Relaxed crystal structures

Ag4RuO5 (R-3m), relaxed in r2SCAN:
{"group": "R-3m", "cell": {"a": 3.099, "c": 45.553}, "sites": [["Ag", "6c", 0, 0, 0.1352], ["Ag", "6c", 0, 0, 0.4046], ["Ru", "3a", 0, 0, 0], ["O", "3b", 0, 0, 0.5], ["O", "6c", 0, 0, 0.2276], ["O", "6c", 0, 0, 0.3555]]}

Ag4RuO5 (P-1), relaxed in r2SCAN:
{"group": "P-1", "cell": {"a": 5.849, "b": 9.215, "c": 5.828, "alpha": 105.19, "beta": 91.4, "gamma": 115.19}, "sites": [["Ag", "1c", 0, 0.5, 0], ["Ag", "1b", 0, 0, 0.5], ["Ag", "2i", 0.563, 0.0975, 0.7862], ["Ag", "2i", 0.3718, 0.4297, 0.6853], ["Ag", "2i", 0.3133, 0.719, 0.5844], ["Ru", "2i", 0.125, 0.1945, 0.0792], ["O", "2i", 0.1968, 1.0032, 0.9114], ["O", "2i", 0.4473, 0.3379, 0.036], ["O", "2i", 0.0204, 0.36, 0.235], ["O", "2i", 0.2661, 0.197, 0.3954], ["O", "2i", -0.0359, 0.1816, 0.7639]]}

Ag4RuO5 (P-1), relaxed in r2SCAN:
{"group": "P-1", "cell": {"a": 6.234, "b": 6.251, "c": 8.453, "alpha": 90.65, "beta": 107.09, "gamma": 115.48}, "sites": [["Ag", "1a", 0, 0, 0], ["Ag", "1c", 0, 0.5, 0], ["Ag", "2i", 0.1765, 0.0881, 0.3643], ["Ag", "2i", 0.1791, 0.5719, 0.4179], ["Ag", "2i", 0.4027, 0.9522, 0.8082], ["Ru", "2i", 0.4061, 0.4494, 0.8067], ["O", "2i", 0.1493, 0.5608, 0.8076], ["O", "2i", 0.1741, 0.1793, 0.6463], ["O", "2i", 0.3432, 0.2851, 0.0016], ["O", "2i", 0.3426, 0.6592, 0.1879], ["O", "2i", 0.4796, 0.658, 0.6459]]}

NaAg3RuO5 (C2/m), relaxed in r2SCAN:
{"group": "C2/m", "cell": {"a": 5.693, "b": 15.905, "c": 6.644, "beta": 111.71}, "sites": [["Na", "4g", 0, 0.2017, 0], ["Ag", "2a", 0, 0, 0], ["Ag", "2d", 0, 0.5, 0.5], ["Ag", "4h", 0, 0.0912, 0.5], ["Ag", "4h", 0, 0.319, 0.5], ["Ru", "4g", 0, 0.4019, 0], ["O", "4i", 0.469, 0, 0.1773], ["O", "8j", 0.0435, 0.3199, 0.8153], ["O", "8j", 0.1279, 0.0922, 0.841]]}

Ag4RuO5 (P-1), relaxed in r2SCAN:
{"group": "P-1", "cell": {"a": 5.826, "b": 6.581, "c": 8.552, "alpha": 73.08, "beta": 107.21, "gamma": 106.93}, "sites": [["Ag", "1a", 0, 0, 0], ["Ag", "1h", 0.5, 0.5, 0.5], ["Ag", "2i", 0.189, 0.0144, 0.4197], ["Ag", "2i", 0.6841, 0.5224, 0.8964], ["Ag", "2i", 0.8389, 0.5446, 0.2652], ["Ru", "2i", 0.4146, 0.9875, 0.8122], ["O", "2i", 0.1338, 0.121, 0.7844], ["O", "2i", 0.1869, 0.7808, 0.6984], ["O", "2i", 0.3638, 0.816, 0.0383], ["O", "2i", 0.3068, 0.1438, 0.1574], ["O", "2i", 0.4984, 0.1793, 0.6145]]}

Ag4RuO5 (I4/m), relaxed in r2SCAN:
{"group": "I4/m", "cell": {"a": 8.458, "c": 3.734}, "sites": [["Ag", "8h", 0.1447, 0.381, 0], ["Ru", "2a", 0, 0, 0], ["O", "2b", 0, 0, 0.5], ["O", "8h", 0.08, 0.7849, 0]]}

Na4RuO5 (C2), relaxed in r2SCAN:
{"group": "C2", "cell": {"a": 10.17, "b": 4.866, "c": 7.022, "beta": 133.42}, "sites": [["Na", "4c", 0.1128, 0, 0.8159], ["Na", "4c", 0.1932, 0.5113, 0.6026], ["Ru", "2a", 0, 0.452, 0], ["O", "2a", 0, 0.0845, 0], ["O", "4c", 0.0806, 0.4945, 0.8172], ["O", "4c", 0.2255, 0.5599, 0.3022]]}

Ag4RuO5 (P-1), relaxed in r2SCAN:
{"group": "P-1", "cell": {"a": 6.539, "b": 6.104, "c": 8.788, "alpha": 75.62, "beta": 74.77, "gamma": 107.62}, "sites": [["Ag", "1b", 0, 0, 0.5], ["Ag", "1d", 0.5, 0, 0], ["Ag", "2i", 0.2681, -0.3478, 0.3562], ["Ag", "2i", -0.125, 0.3137, 0.1838], ["Ag", "2i", 0.3859, 0.318, 0.1767], ["Ru", "2i", -0.134, -0.1946, 0.1878], ["O", "2i", 0.1683, 0.9212, -0.0216], ["O", "2i", 0.0412, 1.0746, 0.2521], ["O", "2i", 0.3966, 1.2408, 0.6501], ["O", "2i", 0.275, 0.4385, -0.1024], ["O", "2i", 0.0521, 0.4315, 0.6768]]}

Ag4RuO5 (P-1), relaxed in r2SCAN:
{"group": "P-1", "cell": {"a": 7.306, "b": 6.802, "c": 6.292, "alpha": 111.45, "beta": 90.56, "gamma": 107.59}, "sites": [["Ag", "1c", 0, 0.5, 0], ["Ag", "1b", 0, 0, 0.5], ["Ag", "2i", 0.5838, 0.0792, 0.7431], ["Ag", "2i", 0.4076, 0.4397, 0.678], ["Ag", "2i", 0.1924, 0.7012, 0.5861], ["Ru", "2i", 0.191, 0.1977, 0.0787], ["O", "2i", 0.1017, 0.8772, 0.8915], ["O", "2i", 0.4482, 0.2481, 0.0285], ["O", "2i", 0.2244, 0.5196, 0.2497], ["O", "2i", 0.2436, 0.1524, 0.3608], ["O", "2i", 0.1314, 0.2625, 0.8128]]}

Ag4RuO5 (P-1), relaxed in r2SCAN:
{"group": "P-1", "cell": {"a": 6.862, "b": 5.613, "c": 7.573, "alpha": 109.74, "beta": 81.3, "gamma": 88.32}, "sites": [["Ag", "2i", 0.4515, 0.692, 0.3973], ["Ag", "2i", 0.7174, 0.5173, -0.0386], ["Ag", "2i", 0.0688, 0.2779, 0.599], ["Ag", "2i", 0.3658, 0.1391, 0.2311], ["Ru", "2i", 0.1297, 0.859, 0.8105], ["O", "2i", 0.0629, 0.8496, 0.0747], ["O", "2i", 0.2789, 0.5241, 0.7468], ["O", "2i", 0.1741, 0.8817, 0.5556], ["O", "2i", 0.3494, 0.0436, 0.8677], ["O", "2i", 0.9075, 0.6474, 0.7296]]}

Ag4RuO5 (P-1), relaxed in r2SCAN:
{"group": "P-1", "cell": {"a": 6.103, "b": 6.019, "c": 8.386, "alpha": 112.25, "beta": 105.9, "gamma": 87.88}, "sites": [["Ag", "1a", 0, 0, 0], ["Ag", "1g", 0, 0.5, 0.5], ["Ag", "2i", 0.1688, 0.034, 0.4265], ["Ag", "2i", 0.7977, 0.534, 0.1048], ["Ag", "2i", 0.33, 0.5573, 0.2887], ["Ru", "2i", 0.4339, 0.9516, 0.8005], ["O", "2i", 0.1257, 0.0793, 0.8204], ["O", "2i", 0.3155, 0.6718, 0.5976], ["O", "2i", 0.4143, 0.7893, 0.9653], ["O", "2i", 0.2678, 0.1693, 0.2142], ["O", "2i", 0.4445, 0.1465, 0.6729]]}

Ag4RuO5 (P-1), relaxed in r2SCAN:
{"group": "P-1", "cell": {"a": 6.238, "b": 6.848, "c": 8.361, "alpha": 56.64, "beta": 107.68, "gamma": 111.18}, "sites": [["Ag", "1a", 0, 0, 0], ["Ag", "1e", 0.5, 0.5, 0], ["Ag", "2i", 0.1812, 0.0313, 0.4097], ["Ag", "2i", 0.9147, 0.4927, 0.8088], ["Ag", "2i", 0.7525, 0.5099, 0.4186], ["Ru", "2i", 0.4215, 0.9913, 0.8109], ["O", "2i", 0.1381, 0.0944, 0.7552], ["O", "2i", 0.2497, 0.7115, 0.7726], ["O", "2i", 0.3891, 0.7782, 0.0999], ["O", "2i", 0.3102, 0.1333, 0.1295], ["O", "2i", 0.478, 0.1997, 0.5547]]}

Ag4RuO5 (P-1), relaxed in r2SCAN:
{"group": "P-1", "cell": {"a": 5.254, "b": 6.11, "c": 8.89, "alpha": 76.04, "beta": 101.11, "gamma": 100.58}, "sites": [["Ag", "1a", 0, 0, 0], ["Ag", "1e", 0.5, 0.5, 0], ["Ag", "2i", 0.5806, 0.0518, 0.1559], ["Ag", "2i", 0.0393, 0.496, 0.1819], ["Ag", "2i", 0.6361, 0.537, 0.3706], ["Ru", "2i", 0.2106, 0.9718, 0.4089], ["O", "2i", 0.2671, 0.2601, 0.8896], ["O", "2i", 0.0736, 0.1407, 0.2157], ["O", "2i", 0.7177, 0.25, 0.6803], ["O", "2i", 0.5633, 0.1575, 0.3896], ["O", "2i", 0.101, 0.1912, 0.5188]]}

Ag4RuO5 (P-1), relaxed in r2SCAN:
{"group": "P-1", "cell": {"a": 6.292, "b": 6.803, "c": 8.774, "alpha": 105.16, "beta": 115.18, "gamma": 111.45}, "sites": [["Ag", "1a", 0, 0, 0], ["Ag", "1e", 0.5, 0.5, 0], ["Ag", "2i", 0.2296, -0.0321, 0.4076], ["Ag", "2i", 0.1064, 0.4912, 0.1924], ["Ag", "2i", 0.6593, 0.4953, 0.4162], ["Ru", "2i", 0.3877, 1.0067, 0.809], ["O", "2i", 0.1814, 0.1311, 0.8686], ["O", "2i", 0.0802, 0.8, 0.5518], ["O", "2i", 0.2897, 0.7755, 0.8983], ["O", "2i", 0.3828, 0.0912, 0.2436], ["O", "2i", 0.5254, 0.2953, 0.7757]]}

Ag4RuO5 (C2/c), relaxed in r2SCAN:
{"group": "C2/c", "cell": {"a": 11.432, "b": 6.152, "c": 16.696, "beta": 107.42}, "sites": [["Ag", "4a", 0, 0, 0], ["Ag", "4b", 0, 0.5, 0], ["Ag", "8f", 0.0869, 0.0345, 0.1833], ["Ag", "8f", 0.087, 0.5533, 0.2073], ["Ag", "8f", 0.7876, 0.2789, 0.0967], ["Ru", "8f", 0.796, 0.7777, 0.0964], ["O", "8f", 0.9272, 0.5586, 0.0992], ["O", "8f", 0.9024, 0.9754, 0.1679], ["O", "8f", 0.1799, 0.0924, 0.0073], ["O", "8f", 0.1664, 0.4833, 0.0934], ["O", "8f", 0.7647, 0.6068, 0.184]]}

Ag4RuO5 (P-1), relaxed in r2SCAN:
{"group": "P-1", "cell": {"a": 6.436, "b": 5.943, "c": 8.394, "alpha": 109.46, "beta": 73.19, "gamma": 114.39}, "sites": [["Ag", "1d", 0.5, 0, 0], ["Ag", "1c", 0, 0.5, 0], ["Ag", "2i", 0.6696, 1.0546, 0.5991], ["Ag", "2i", 0.7394, 0.4914, 0.4538], ["Ag", "2i", 0.59, 0.5248, 0.823], ["Ru", "2i", 0.9081, -0.0167, 0.1949], ["O", "2i", 0.1176, 0.2401, 1.0605], ["O", "2i", 0.9601, 0.2039, 0.4086], ["O", "2i", 0.7116, 0.686, 0.2766], ["O", "2i", 0.1647, 0.8673, 0.1624], ["O", "2i", 0.6434, 0.0735, 0.2157]]}

Ag4RuO5 (P-1), relaxed in r2SCAN:
{"group": "P-1", "cell": {"a": 5.945, "b": 6.836, "c": 8.432, "alpha": 64.7, "beta": 77.05, "gamma": 107.32}, "sites": [["Ag", "1d", 0.5, 0, 0], ["Ag", "1e", 0.5, 0.5, 0], ["Ag", "2i", 0.589, -0.1182, 0.6336], ["Ag", "2i", 0.269, 0.5723, 0.4156], ["Ag", "2i", 0.0668, 0.5135, 0.7971], ["Ru", "2i", 0.9402, -0.0031, 0.1893], ["O", "2i", 0.1752, 0.2172, 0.905], ["O", "2i", 0.1092, 0.2506, 0.2253], ["O", "2i", 0.6963, 0.7596, 0.4421], ["O", "2i", 0.1952, 0.8745, 0.243], ["O", "2i", 0.7014, 0.1305, 0.1305]]}

Ag4RuO5 (P2/c), relaxed in r2SCAN:
{"group": "P2/c", "cell": {"a": 8.423, "b": 6.109, "c": 11.531, "beta": 108.91}, "sites": [["Ag", "2e", 0, 0.2776, 0.25], ["Ag", "2e", 0, 0.7968, 0.25], ["Ag", "4g", 0.3649, 0.7676, 0.8383], ["Ag", "4g", 0.4169, 0.2407, 0.8367], ["Ag", "4g", 0.1858, 0.5059, 0.0389], ["Ru", "4g", 0.193, 0.0082, 0.0461], ["O", "4g", 0.1925, 0.7888, 0.1764], ["O", "4g", 0.3439, 0.2017, 0.1528], ["O", "4g", 0.0031, 0.8387, 0.9297], ["O", "4g", 0.1888, 0.2125, 0.9157], ["O", "4g", 0.3561, 0.8133, 0.0159]]}

Ag4RuO5 (P-1), relaxed in HSE06:
{"group": "P-1", "cell": {"a": 6.1, "b": 6.485, "c": 8.618, "alpha": 90.6, "beta": 107.58, "gamma": 115.92}, "sites": [["Ag", "1a", 0, 0, 0], ["Ag", "1c", 0, 0.5, 0], ["Ag", "2i", 0.182, 0.0888, 0.362], ["Ag", "2i", 0.186, 0.5595, 0.4155], ["Ag", "2i", 0.4069, 0.9536, 0.8132], ["Ru", "2i", 0.4012, 0.4507, 0.8107], ["O", "2i", 0.1516, 0.5749, 0.8168], ["O", "2i", 0.1573, 0.2, 0.6517], ["O", "2i", 0.3318, 0.2972, -0.0004], ["O", "2i", 0.3492, 0.6669, 0.1789], ["O", "2i", 0.4807, 0.6454, 0.6537]]}

Ag4RuO5 (P-1), relaxed in HSE06:
{"group": "P-1", "cell": {"a": 6.08, "b": 6.131, "c": 8.458, "alpha": 110.06, "beta": 105.74, "gamma": 90.35}, "sites": [["Ag", "1a", 0, 0, 0], ["Ag", "1g", 0, 0.5, 0.5], ["Ag", "2i", 0.1747, 0.0283, 0.423], ["Ag", "2i", 0.7727, 0.544, 0.1044], ["Ag", "2i", 0.3483, 0.544, 0.2926], ["Ru", "2i", 0.433, 0.9567, 0.8048], ["O", "2i", 0.1289, 0.0824, 0.8268], ["O", "2i", 0.3071, 0.6945, 0.6074], ["O", "2i", 0.4051, 0.7967, 0.9682], ["O", "2i", 0.2701, 0.1634, 0.2042], ["O", "2i", 0.4506, 0.1437, 0.6752]]}

Ag4RuO5 (P-1), relaxed in r2SCAN:
{"group": "P-1", "cell": {"a": 6.212, "b": 6.389, "c": 8.646, "alpha": 72.76, "beta": 88.11, "gamma": 62.12}, "sites": [["Ag", "1a", 0, 0, 0], ["Ag", "1d", 0.5, 0, 0], ["Ag", "2i", 0.064, 0.3523, 0.3222], ["Ag", "2i", 0.0815, 0.8247, 0.3563], ["Ag", "2i", 0.4373, 0.174, 0.589], ["Ru", "2i", 0.4528, 0.5918, 0.8161], ["O", "2i", 0.1705, 0.8108, 0.6593], ["O", "2i", 0.2748, 0.6419, 0.005], ["O", "2i", 0.3316, 0.4659, 0.354], ["O", "2i", 0.3898, 0.3265, 0.8122], ["O", "2i", 0.4805, 0.1348, 0.1914]]}

Ag4RuO5 (P-1), no spin, relaxed in r2SCAN:
{"group": "P-1", "cell": {"a": 6.1, "b": 6.413, "c": 8.465, "alpha": 71.22, "beta": 87.91, "gamma": 63.69}, "sites": [["Ag", "1a", 0, 0, 0], ["Ag", "1d", 0.5, 0, 0], ["Ag", "2i", 0.0579, 0.3527, 0.3206], ["Ag", "2i", 0.0786, 0.8233, 0.3556], ["Ag", "2i", 0.4401, 0.1743, 0.5889], ["Ru", "2i", 0.4565, 0.5859, 0.8346], ["O", "2i", 0.1806, 0.8147, 0.6604], ["O", "2i", 0.2415, 0.6531, 0.0047], ["O", "2i", 0.3305, 0.4694, 0.3482], ["O", "2i", 0.3795, 0.3364, 0.8188], ["O", "2i", 0.4638, 0.1459, 0.1866]]}

Ag4RuO5 (P4/mbm), relaxed in r2SCAN:
{"group": "P4/mbm", "cell": {"a": 8.685, "c": 3.651}, "sites": [["Ag", "4g", 0.1195, 0.6195, 0], ["Ag", "4h", 0.3237, 0.8237, 0.5], ["Ru", "2a", 0, 0, 0], ["O", "2b", 0, 0, 0.5], ["O", "8i", 0.0599, 0.2181, 0]]}

Ag4RuO5 (P4/mbm), relaxed in HSE06:
{"group": "P4/mbm", "cell": {"a": 8.71, "c": 3.65}, "sites": [["Ag", "4g", 0.1217, 0.6217, 0], ["Ag", "4h", 0.3268, 0.8268, 0.5], ["Ru", "2a", 0, 0, 0], ["O", "2b", 0, 0, 0.5], ["O", "8i", 0.058, 0.2167, 0]]}
